Relaxed surfaces of YPt5Sb (R-3)

Miller indices refer to the conventional cell with roughly a = 5.4 Å, c = 31.4 Å. A slab's termination, or an adsorbate's site, needn't be the most stable one. Unless it was free, the lattice is the bulk crystal's, which may come from another functional.

A (0001) slab with Pt3Sb beyond the crystal's formula (Pt18Sb4Y3), relaxed in r2SCAN:
25
Lattice="5.3435 0 0 -2.6718 4.6276 0 0 0 32.1502" pbc="T T F"
Sb 0 0 7.532
Pt 2.298 0.002 8.708
Pt 4.193 1.99 8.708
Pt 1.524 2.636 8.708
Y 0 0 10.87
Pt 2.672 1.543 10.931
Pt 0 3.085 10.919
Pt 2.96 0.011 13.187
Pt 1.202 2.059 13.187
Pt 3.854 2.557 13.187
Sb 0 0 14.167
Pt 0 3.085 15.472
Y 2.672 1.543 16.075
Pt 0 0 16.679
Sb 0 3.085 17.984
Pt 1.489 0.528 18.963
Pt 4.142 1.026 18.963
Pt 2.384 3.074 18.963
Pt 0 0 21.231
Pt 2.672 1.543 21.219
Y 0 3.085 21.28
Pt 3.819 0.449 23.443
Pt 1.151 1.096 23.443
Pt 3.045 3.083 23.443
Sb 0 3.085 24.618

A (0001) slab with Pt4Sb2 beyond the crystal's formula (Pt34Sb8Y6), relaxed in r2SCAN:
48
Lattice="5.3435 0 0 0 9.2552 0 0 0 32.1502" pbc="T T F"
Sb 5.234 0.156 7.615
Sb 2.57 4.616 7.641
Pt 2.191 0.05 8.792
Pt 4.045 2.12 8.817
Pt 1.335 2.661 8.835
Pt 4.885 4.681 8.829
Pt 1.464 6.638 8.824
Pt 4.153 7.364 8.781
Y 5.26 0.087 10.894
Y 2.574 4.672 10.917
Pt 2.574 1.653 10.983
Pt 5.224 6.192 10.998
Pt 2.636 7.769 10.97
Pt 2.9 0.091 13.186
Pt 1.18 2.189 13.22
Pt 3.848 2.613 13.157
Pt 0.205 4.714 13.25
Pt 1.1 7.265 13.173
Pt 3.796 6.761 13.269
Sb 5.291 0.108 14.147
Sb 2.62 4.651 14.172
Pt 5.23 3.099 15.487
Pt 2.517 7.815 15.477
Y 2.672 1.543 16.075
Y 0 6.17 16.075
Pt 2.826 4.526 16.673
Pt 0.114 9.242 16.663
Sb 0.052 2.977 18.003
Sb 2.723 7.69 17.979
Pt 4.163 0.896 18.93
Pt 1.548 5.579 18.882
Pt 5.139 7.626 18.9
Pt 1.496 0.472 18.993
Pt 2.444 2.994 18.964
Pt 4.243 5.076 18.977
Pt 2.769 1.432 21.167
Pt 2.707 4.571 21.18
Pt 0.119 6.148 21.153
Y 2.769 7.668 21.233
Y 0.083 2.999 21.257
Pt 4.009 0.424 23.315
Pt 1.298 0.965 23.333
Pt 3.879 5.703 23.327
Pt 0.458 7.66 23.321
Pt 3.153 3.035 23.359
Pt 1.19 4.977 23.369
Sb 0.109 2.929 24.535
Sb 2.773 7.724 24.509

A (0001) slab with Pt3Sb3 beyond the crystal's formula (Pt18Sb6Y3), relaxed in r2SCAN:
27
Lattice="5.3435 0 0 -2.6718 4.6276 0 0 0 34.7491" pbc="T T F"
Sb 0 0 7.876
Sb 0 3.085 8.653
Pt 1.573 0.444 9.988
Pt 4.172 1.14 9.988
Pt 2.27 3.043 9.988
Y 0 3.085 12.14
Pt 0 0 12.243
Pt 2.672 1.543 12.222
Pt 3.882 0.531 14.502
Pt 1.191 1 14.502
Pt 2.943 3.096 14.502
Sb 0 3.085 15.446
Pt 2.672 1.543 16.787
Y 0 0 17.375
Pt 0 3.085 17.962
Sb 2.672 1.543 19.303
Pt -0.271 1.532 20.247
Pt 1.481 3.627 20.247
Pt -1.21 4.096 20.247
Pt 0 0 22.506
Pt 0 3.085 22.527
Y 2.672 1.543 22.61
Pt 0.402 1.584 24.761
Pt -1.501 3.487 24.761
Pt 1.099 4.184 24.761
Sb 2.672 1.543 26.096
Sb 0 0 26.873
